Relaxed surfaces of Au (P4132)

Miller indices refer to the conventional cell with roughly a = 7.1 Å. A slab's termination, or an adsorbate's site, needn't be the most stable one. Unless it was free, the lattice is the bulk crystal's, which may come from another functional.

A (110) slab (Au60), relaxed in r2SCAN with the first 24 atoms held:
60
Lattice="7.1268 0 0 0 10.0788 0 0 0 28.666" pbc="T T F"
Au 6.711 7.895 11.477
Au 2.197 9.743 11.477
Au 5.761 2.856 12.149
Au 3.148 4.703 12.149
Au 5.003 0 12.59
Au 3.905 7.559 12.59
Au 3.222 2.036 13.073
Au 5.687 5.523 13.073
Au 0.416 0.924 13.409
Au 1.366 6.635 13.409
Au 0.891 3.78 13.745
Au 6.236 8.231 14.333
Au 2.673 9.407 14.333
Au 4.454 3.78 14.921
Au 4.929 0.924 15.257
Au 3.979 6.635 15.257
Au 2.123 2.036 15.593
Au 6.785 5.523 15.593
Au 0.342 0 16.076
Au 1.44 7.559 16.076
Au 6.711 2.856 16.517
Au 2.197 4.703 16.517
Au 5.761 7.895 17.189
Au 3.148 9.743 17.189
Au 5.472 7.87 7.597
Au 3.437 9.768 7.597
Au 4.066 2.474 7.741
Au 4.843 5.085 7.741
Au 6.041 0.596 7.799
Au 2.867 6.964 7.799
Au 0.891 8.819 8.202
Au 1.531 1.486 8.354
Au 0.25 6.073 8.354
Au 6.59 3.257 8.88
Au 2.318 4.302 8.88
Au 4.454 8.819 10.039
Au 4.056 1.584 10.33
Au 4.853 5.975 10.33
Au 6.813 0.458 10.482
Au 2.096 7.101 10.482
Au 1.445 2.532 11.016
Au 0.337 5.027 11.016
Au 3.9 2.532 17.65
Au 5.008 5.027 17.65
Au 5.659 0.458 18.184
Au 3.249 7.101 18.184
Au 1.29 1.584 18.336
Au 0.492 5.975 18.336
Au 0.891 8.819 18.627
Au 5.881 3.257 19.786
Au 3.027 4.302 19.786
Au 3.814 1.486 20.312
Au 5.095 6.073 20.312
Au 4.454 8.819 20.464
Au 6.43 0.596 20.867
Au 1.28 2.474 20.925
Au 0.502 5.085 20.925
Au 2.478 6.964 20.867
Au 7 7.87 21.069
Au 1.908 9.768 21.069

A (310) slab (Au100), relaxed in r2SCAN with the first 33 atoms held:
100
Lattice="7.1268 0 0 0 22.5368 0 0 0 25.2064" pbc="T T F"
Au 4.454 5.935 10.603
Au 3.148 1.239 10.791
Au 1.44 15.56 11.073
Au 5.003 12.611 11.335
Au 6.711 4.395 11.617
Au 0.891 22.236 11.805
Au 4.929 19.006 11.88
Au 5.687 1.559 11.984
Au 6.785 7.193 11.984
Au 6.236 10.179 12.068
Au 3.979 8.339 12.181
Au 5.761 15.363 12.219
Au 0.342 17.813 12.2
Au 2.197 6.047 12.444
Au 3.905 3.597 12.462
Au 0.416 13.071 12.481
Au 2.673 11.231 12.594
Au 3.222 14.217 12.678
Au 2.123 19.851 12.678
Au 1.366 2.404 12.782
Au 4.454 21.711 12.857
Au 3.148 17.015 13.045
Au 1.44 8.799 13.327
Au 5.003 5.85 13.589
Au 6.711 20.171 13.871
Au 4.929 12.245 14.134
Au 0.891 15.475 14.059
Au 6.785 0.432 14.237
Au 5.687 17.335 14.237
Au 6.236 3.418 14.322
Au 3.979 1.578 14.434
Au 5.761 8.602 14.472
Au 0.342 11.052 14.454
Au 0.204 1.545 7.409
Au 0.083 12.05 7.637
Au 5.221 3.412 7.686
Au 5.226 10.249 7.731
Au 6.435 18.524 7.674
Au 4.811 0.682 7.78
Au 2.674 11.238 7.79
Au 5.947 15.603 7.778
Au 6.904 21.332 7.762
Au 2.286 22.272 7.794
Au 1.963 14.029 7.884
Au 3.908 17.581 7.918
Au 1.844 19.463 7.901
Au 4.387 20.391 7.874
Au 0.615 4.262 8.022
Au 0.744 9.335 7.958
Au 2.729 2.463 8.137
Au 3.185 5.312 8.052
Au 5.737 6.129 8.115
Au 4.685 13.092 8.089
Au 1.324 16.671 8.24
Au 3.372 8.169 8.421
Au 1.085 6.751 9.214
Au 5.874 8.397 9.704
Au 6.852 13.868 9.749
Au 3.805 15.28 9.664
Au 0.484 1.952 10.085
Au 5.86 17.176 10.066
Au 3.912 10.355 10.213
Au 5.523 21.962 10.235
Au 2.338 12.77 10.31
Au 0.172 19.828 10.273
Au 2.916 20.956 10.262
Au 2.14 4.214 10.412
Au 2.672 18.068 10.411
Au 1.445 9.143 10.633
Au 2.186 21.922 14.479
Au 2.3 4.099 14.643
Au 4.069 19.599 14.693
Au 2.11 13.156 14.912
Au 4.755 14.875 14.871
Au 1.371 18.173 14.883
Au 1.957 6.828 15.174
Au 3.02 10.409 15.313
Au 0.952 2 16.226
Au 6.484 6.508 16.225
Au 0.764 8.96 16.384
Au 4.038 8.22 16.534
Au 3.979 5.512 16.556
Au 5.539 10.63 16.577
Au 6.619 16.163 16.694
Au 5.544 1.039 16.845
Au 0.431 21.721 16.793
Au 6.098 13.421 16.942
Au 2.985 0.139 17.028
Au 3.442 2.856 17.029
Au 4.513 17.989 17.007
Au 2.465 19.882 17.038
Au 6.027 3.788 17.059
Au 1.376 4.795 17.116
Au 7.034 18.976 17.119
Au 5.023 20.823 17.102
Au 0.992 11.601 17.173
Au 3.574 12.504 17.224
Au 1.499 14.37 17.397
Au 1.98 17.088 17.389
Au 4.059 15.294 17.511

A (211) slab (Au80), relaxed in r2SCAN with the first 28 atoms held:
80
Lattice="10.0788 0 0 0 12.3439 0 0 0 25.5674" pbc="T T F"
Au 9.155 7.235 10.796
Au 3.003 3.917 11.05
Au 7.559 0.437 11.329
Au 5.712 2.572 11.329
Au 7.559 4.707 11.329
Au 1.848 8.744 11.329
Au 3.003 1.226 11.608
Au 9.155 10.252 11.862
Au 0.336 0.514 12.202
Au 5.039 5.341 12.226
Au 6.299 10.252 12.444
Au 4.556 8.032 12.505
Au 2.184 6.137 12.59
Au 3.443 10.801 12.638
Au 8.483 2.572 12.929
Au 7.223 7.235 12.978
Au 1.26 3.12 13.123
Au 9.595 5.341 13.063
Au 0 8.032 13.342
Au 5.375 0.514 13.366
Au 4.116 3.12 13.705
Au 8.042 12.147 13.959
Au 2.52 0.592 14.238
Au 6.887 4.629 14.238
Au 2.52 8.666 14.238
Au 0.672 10.801 14.238
Au 8.042 9.455 14.517
Au 4.116 6.137 14.772
Au 8.298 10.914 7.34
Au 0.963 11.552 7.367
Au 9.015 1.254 7.559
Au 5.583 10.106 7.589
Au 2.835 9.513 7.834
Au 3.635 12.175 7.775
Au 6.333 0.504 7.897
Au 1.672 1.832 7.997
Au 9.826 3.855 7.973
Au 7.912 8.299 8.11
Au 2.444 4.483 8.37
Au 0.497 6.571 8.363
Au 4.301 2.336 8.743
Au 7.091 3.014 8.707
Au 7.858 5.654 8.66
Au 0.312 9.224 9.038
Au 3.189 7.05 9.11
Au 5.097 4.954 9.261
Au 9.601 11.868 9.701
Au 7.153 10.274 9.869
Au 4.395 9.389 10.116
Au 6.193 7.308 10.202
Au 2.201 11.319 10.165
Au 9.402 2.302 10.291
Au 5.02 12.169 10.391
Au 0.491 4.807 10.577
Au 5.53 8.565 14.99
Au 10.06 1.204 15.176
Au 4.363 11.071 15.277
Au 7.241 2.054 15.402
Au 1.154 6.065 15.365
Au 9.434 3.983 15.451
Au 2.114 3.098 15.698
Au 4.562 1.505 15.867
Au 0.058 8.418 16.306
Au 5.352 4.148 16.529
Au 8.228 6.323 16.457
Au 9.34 11.037 16.824
Au 2.819 7.719 16.908
Au 2.052 10.359 16.861
Au 5.536 6.801 17.204
Au 7.483 8.89 17.197
Au 2.872 5.074 17.458
Au 4.786 9.518 17.595
Au 6.711 11.541 17.571
Au 1.294 0.525 17.671
Au 7.874 3.859 17.733
Au 8.674 1.198 17.792
Au 0.543 3.266 17.979
Au 3.976 12.118 18.009
Au 6.002 1.82 18.2
Au 3.259 2.459 18.227

A (110) slab (Au60), relaxed in r2SCAN with the first 24 atoms held:
60
Lattice="7.1268 0 0 0 10.0788 0 0 0 29.3381" pbc="T T F"
Au 0.891 8.819 11.562
Au 6.236 3.192 12.149
Au 2.673 4.367 12.149
Au 4.454 8.819 12.737
Au 3.979 1.596 13.073
Au 4.929 5.963 13.073
Au 6.785 0.483 13.409
Au 2.123 7.076 13.409
Au 1.44 2.52 13.893
Au 0.342 5.039 13.893
Au 6.711 7.895 14.333
Au 2.197 9.743 14.333
Au 5.761 2.856 15.005
Au 3.148 4.703 15.005
Au 5.003 0 15.446
Au 3.905 7.559 15.446
Au 3.222 2.036 15.929
Au 5.687 5.523 15.929
Au 0.416 0.924 16.265
Au 1.366 6.635 16.265
Au 0.891 3.78 16.601
Au 6.236 8.231 17.189
Au 2.673 9.407 17.189
Au 4.454 3.78 17.776
Au 3.443 9.338 7.882
Au 5.423 1.133 8.049
Au 2.787 2.023 8.007
Au 4.776 3.869 7.977
Au 4.107 6.628 8.199
Au 6.063 8.481 8.218
Au 6.767 5.712 8.349
Au 0.256 2.99 8.449
Au 1.506 7.594 8.724
Au 0.881 0.235 8.792
Au 2.248 4.75 9.101
Au 4.045 2.543 10.472
Au 5.057 5.121 10.502
Au 3.199 9.979 10.607
Au 5.956 0.431 10.777
Au 3.197 7.13 10.876
Au 1.313 1.973 11.07
Au 0.479 5.972 11.172
Au 4.042 6.627 18.167
Au 4.876 0.547 18.269
Au 6.76 5.468 18.462
Au 2.392 2.088 18.561
Au 6.763 2.62 18.731
Au 1.493 7.477 18.836
Au 0.482 10.056 18.866
Au 5.811 7.848 20.237
Au 4.444 2.285 20.546
Au 5.069 5.005 20.614
Au 3.82 9.608 20.889
Au 3.203 6.886 20.99
Au 2.5 4.117 21.12
Au 0.544 5.97 21.139
Au 6.35 0.497 21.331
Au 1.86 1.386 21.289
Au 1.212 8.73 21.361
Au 7.006 3.261 21.457

A (110) slab (Au80), relaxed in r2SCAN with the first 24 atoms held:
80
Lattice="7.1268 0 0 0 10.0788 0 0 0 34.3775" pbc="T T F"
Au 6.711 7.895 14.333
Au 2.197 9.743 14.333
Au 5.761 2.856 15.005
Au 3.148 4.703 15.005
Au 5.003 0 15.446
Au 3.905 7.559 15.446
Au 3.222 2.036 15.929
Au 5.687 5.523 15.929
Au 0.416 0.924 16.265
Au 1.366 6.635 16.265
Au 0.891 3.78 16.601
Au 6.236 8.231 17.189
Au 2.673 9.407 17.189
Au 4.454 3.78 17.776
Au 4.929 0.924 18.113
Au 3.979 6.635 18.113
Au 2.123 2.036 18.449
Au 6.785 5.523 18.449
Au 0.342 0 18.932
Au 1.44 7.559 18.932
Au 6.711 2.856 19.372
Au 2.197 4.703 19.372
Au 5.761 7.895 20.045
Au 3.148 9.743 20.045
Au 5.058 0.898 8.001
Au 4.388 3.624 7.96
Au 3.731 6.414 8.135
Au 2.407 1.759 8.221
Au 6.377 5.485 8.237
Au 5.76 8.223 8.187
Au 6.976 2.745 8.301
Au 3.085 9.138 8.446
Au 1.872 4.521 8.816
Au 1.138 7.286 8.964
Au 0.472 0.018 9.112
Au 4.626 5.036 10.432
Au 3.959 2.244 10.521
Au 5.153 9.748 10.501
Au 3.228 7.428 10.811
Au 1.067 2.42 10.854
Au 0.329 5.374 11.061
Au 2.262 10.035 11.427
Au 0.119 8.105 11.545
Au 5.941 3.297 12.218
Au 2.709 4.252 12.257
Au 6.727 0.533 12.681
Au 4.485 8.752 12.92
Au 4.943 5.941 13.03
Au 3.988 1.563 13.179
Au 2.121 7.054 13.309
Au 1.286 2.342 13.874
Au 0.404 4.996 13.907
Au 3.967 2.563 20.471
Au 4.849 5.217 20.504
Au 5.684 0.505 21.068
Au 0.424 5.996 21.198
Au 1.379 1.618 21.348
Au 0.921 8.886 21.457
Au 3.163 7.027 21.696
Au 6.272 3.307 22.121
Au 2.377 4.262 22.16
Au 3.683 9.533 22.833
Au 5.825 7.603 22.951
Au 3.892 2.185 23.316
Au 4.631 5.139 23.524
Au 6.792 0.131 23.566
Au 1.063 2.523 23.946
Au 0.396 5.315 23.856
Au 1.589 7.89 23.877
Au 4.035 7.541 25.266
Au 4.702 0.273 25.413
Au 5.435 3.038 25.562
Au 6.649 8.5 25.932
Au 2.814 2.074 26.14
Au 3.413 4.814 26.077
Au 0.167 1.145 26.242
Au 5.97 5.8 26.156
Au 2.197 9.415 26.191
Au 0.825 3.935 26.417
Au 1.494 6.661 26.377

A (210) slab (Au80), relaxed in r2SCAN with the first 29 atoms held:
80
Lattice="7.1268 0 0 0 15.9359 0 0 0 26.7892" pbc="T T F"
Au 5.003 13.698 11.279
Au 0.342 3.034 11.4
Au 4.454 6.985 11.499
Au 2.123 5.119 11.585
Au 5.761 0.611 11.765
Au 3.148 2.364 12.349
Au 6.236 11.394 12.349
Au 0.416 14.316 12.349
Au 3.222 15.477 12.382
Au 6.711 5.604 12.721
Au 6.785 8.426 12.688
Au 3.979 9.588 12.721
Au 2.673 12.509 12.721
Au 2.197 7.357 13.305
Au 5.687 2.849 13.484
Au 0.891 0.983 13.571
Au 3.905 4.934 13.67
Au 1.44 10.206 13.79
Au 4.929 13.731 14.102
Au 1.366 3.798 14.155
Au 5.003 7.324 14.467
Au 0.342 12.596 14.587
Au 4.454 0.611 14.686
Au 2.123 14.681 14.772
Au 5.761 10.172 14.952
Au 6.236 5.02 15.536
Au 0.416 7.941 15.536
Au 3.148 11.925 15.536
Au 3.222 9.103 15.569
Au 0.356 13.69 7.443
Au 2.893 14.724 7.607
Au 5.399 15.695 7.589
Au 0.827 0.698 7.736
Au 7.06 10.774 7.651
Au 4.512 9.951 7.925
Au 6.674 8.001 8.006
Au 2.4 11.855 8.01
Au 3.4 1.571 8.062
Au 4.96 12.835 8.074
Au 1.718 6.098 8.227
Au 2.05 8.979 8.369
Au 3.804 4.303 8.45
Au 1.277 3.351 8.73
Au 4.179 7.156 8.652
Au 6.317 5.284 8.874
Au 5.858 2.299 9.015
Au 6.892 15.091 9.793
Au 0.075 12.24 9.97
Au 2.407 13.867 10.21
Au 5.758 9.322 10.328
Au 1.896 0.912 10.373
Au 3.83 11.321 10.421
Au 0.745 7.235 10.509
Au 4.849 4.148 11.009
Au 1.499 9.972 11.015
Au 2.64 6.185 15.814
Au 6.498 1.98 15.948
Au 3.822 3.274 15.891
Au 6.742 15.139 15.852
Au 2.056 1.085 16.223
Au 0.887 10.615 16.561
Au 5.663 12.468 16.617
Au 4.067 14.791 16.844
Au 1.157 3.779 17.071
Au 5.277 7.179 17.381
Au 1.715 13.185 17.611
Au 0.683 6.297 17.893
Au 4.793 9.985 17.922
Au 5.579 3.455 18.167
Au 3.422 5.189 18.247
Au 2.814 8.014 18.287
Au 0.327 1.402 18.576
Au 2.992 2.42 18.615
Au 0.152 8.896 18.599
Au 6.699 14.508 18.72
Au 4.908 0.579 18.93
Au 2.333 10.71 18.948
Au 4.207 12.801 18.92
Au 2.326 15.543 18.89
Au 6.82 11.674 19.031

A (210) slab (Au80), relaxed in r2SCAN with the first 28 atoms held:
80
Lattice="7.1268 0 0 0 15.9359 0 0 0 27.0221" pbc="T T F"
Au 3.148 2.364 11.732
Au 6.236 11.394 11.732
Au 0.416 14.316 11.732
Au 3.222 15.477 11.765
Au 6.711 5.604 12.103
Au 6.785 8.426 12.07
Au 3.979 9.588 12.103
Au 2.673 12.509 12.103
Au 2.197 7.357 12.688
Au 5.687 2.849 12.867
Au 0.891 0.983 12.954
Au 3.905 4.934 13.053
Au 1.44 10.206 13.173
Au 1.366 3.798 13.538
Au 4.929 13.731 13.484
Au 5.003 7.324 13.849
Au 0.342 12.596 13.97
Au 4.454 0.611 14.069
Au 2.123 14.681 14.155
Au 5.761 10.172 14.335
Au 6.236 5.02 14.919
Au 0.416 7.941 14.919
Au 3.148 11.925 14.919
Au 3.222 9.103 14.952
Au 6.785 2.052 15.257
Au 3.979 3.214 15.291
Au 2.673 6.135 15.291
Au 6.711 15.166 15.291
Au 5.005 10.713 7.462
Au 2.41 11.646 7.619
Au 4.766 4.16 7.669
Au 0.459 9.805 7.794
Au 6.99 12.57 7.775
Au 4.41 13.482 7.952
Au 2.725 5.914 8.178
Au 5.326 6.8 8.277
Au 3.119 8.759 8.361
Au 1.875 14.292 8.417
Au 0.204 4.731 8.623
Au 6.424 15.19 8.571
Au 6.05 2.022 8.772
Au 3.854 0.285 8.931
Au 2.595 2.969 8.926
Au 0.746 7.429 9.306
Au 5.658 9.174 9.697
Au 1.295 0.594 9.927
Au 3.862 11.334 9.964
Au 4.913 4.17 10.418
Au 1.431 10.003 10.425
Au 5.08 13.703 10.688
Au 2.112 5.301 10.848
Au 0.483 3.055 10.888
Au 4.411 6.967 10.965
Au 5.763 0.56 11.233
Au 2.199 1.033 15.79
Au 0.848 10.563 16.057
Au 4.046 14.475 16.134
Au 5.675 12.228 16.174
Au 1.517 3.827 16.334
Au 4.994 7.527 16.597
Au 1.35 13.36 16.605
Au 4.858 1 17.095
Au 0.299 6.196 17.058
Au 2.094 8.356 17.325
Au 4.309 10.101 17.716
Au 0.29 1.309 18.091
Au 6.159 14.561 18.096
Au 2.486 15.508 18.25
Au 3.768 12.799 18.399
Au 2.86 2.339 18.451
Au 5.439 3.237 18.605
Au 6.682 8.77 18.661
Au 1.763 10.729 18.745
Au 6.289 11.615 18.844
Au 0.846 4.048 19.07
Au 3.427 4.959 19.247
Au 4.022 7.725 19.228
Au 5.974 5.883 19.403
Au 1.203 13.37 19.353
Au 1.441 6.817 19.56
